Relaxed structures from a DFT study of a free-standing (111) film of 3 cation layers cut from polar orthorhombic (Pca21) HfO2; polar axis c, with 1 × (OH⁻ added on the positive face and H⁺ added on the negative face) per 45 Å² cell

They can include metastable forms, forms that only their symmetry keeps from distorting, and reference structures, such as a clean host or a free molecule. Many lattices were held, and may come from another functional. Learned potentials proposed many of the starting structures, and made any amorphous part.

A film (2 H, 12 Hf and 25 O atoms), relaxed in r2SCAN+rVV10:
39
Lattice="7.1084 0 0 3.5377 6.319 0 0 0 23.9" pbc="T T F"
H 5.631 5.273 6.995
O 5.633 4.517 7.594
O 0.737 0.314 8.065
O 8.656 5.652 8.075
O 3.613 2.51 8.254
Hf 3.575 4.835 8.734
Hf 5.203 1.251 8.986
Hf 1.807 1.704 9.013
O 6.843 2.541 8.994
Hf 7.12 4.588 9.107
O 3.315 0.282 9.627
O 9.026 3.703 9.778
O 5.007 4.605 10.087
O 9.865 6.306 10.225
O 4.616 1.989 10.91
O 1.577 1.404 11.029
O 7.182 4.582 11.289
Hf 3.438 0.429 11.748
Hf 5.311 3.638 11.883
Hf 7.119 0.211 12.041
Hf 8.74 3.344 11.983
O 3.319 4.429 12.189
O 6.887 2.245 12.572
O 5.42 5.717 12.735
O 5.124 0.094 12.83
O 2.88 1.967 13.118
O 8.078 4.014 13.894
O 5.125 3.428 13.963
O 7.196 0.303 14.285
Hf 8.833 5.742 14.745
Hf 6.962 2.392 14.773
Hf 5.111 5.263 14.8
Hf 3.402 2.262 15.022
O 3.284 0.012 15.107
O 3.252 4.409 15.505
O 5.26 1.4 15.556
O 1.554 2.083 15.763
O 6.216 3.925 16.137
H 6.715 4.21 16.905

A film (2 H, 12 Hf and 25 O atoms), relaxed in r2SCAN+rVV10:
39
Lattice="7.1084 0 0 3.5377 6.319 0 0 0 24.1" pbc="T T F"
H 8.635 3.725 7.02
O 8.069 3.282 7.66
O 0.959 0.102 8.238
O 8.723 5.781 8.287
O 3.623 2.603 8.466
Hf 1.727 1.752 9.057
Hf 3.444 4.918 9.07
Hf 5.091 1.342 9.243
Hf 7.269 4.525 9.325
O 6.772 2.475 9.434
O 3.332 0.256 9.803
O 9.033 3.74 10.091
O 5.144 4.487 10.069
O 9.882 6.317 10.444
O 1.579 1.415 11.175
O 4.549 2.011 11.156
O 7.207 4.611 11.498
Hf 3.412 0.433 11.916
Hf 5.344 3.669 12.023
Hf 8.767 3.333 12.194
Hf 7.131 0.263 12.256
O 3.363 4.444 12.313
O 6.887 2.276 12.758
O 5.409 5.725 12.9
O 5.124 0.111 13.018
O 2.838 1.967 13.328
O 5.126 3.436 14.122
O 8.083 4.028 14.096
O 7.202 0.324 14.475
Hf 8.822 5.767 14.925
Hf 6.958 2.413 14.969
Hf 5.104 5.257 14.977
Hf 3.389 2.275 15.216
O 3.273 0.02 15.294
O 5.251 1.419 15.742
O 3.254 4.423 15.679
O 1.546 2.108 15.97
O 6.195 3.936 16.327
H 6.704 4.241 17.08
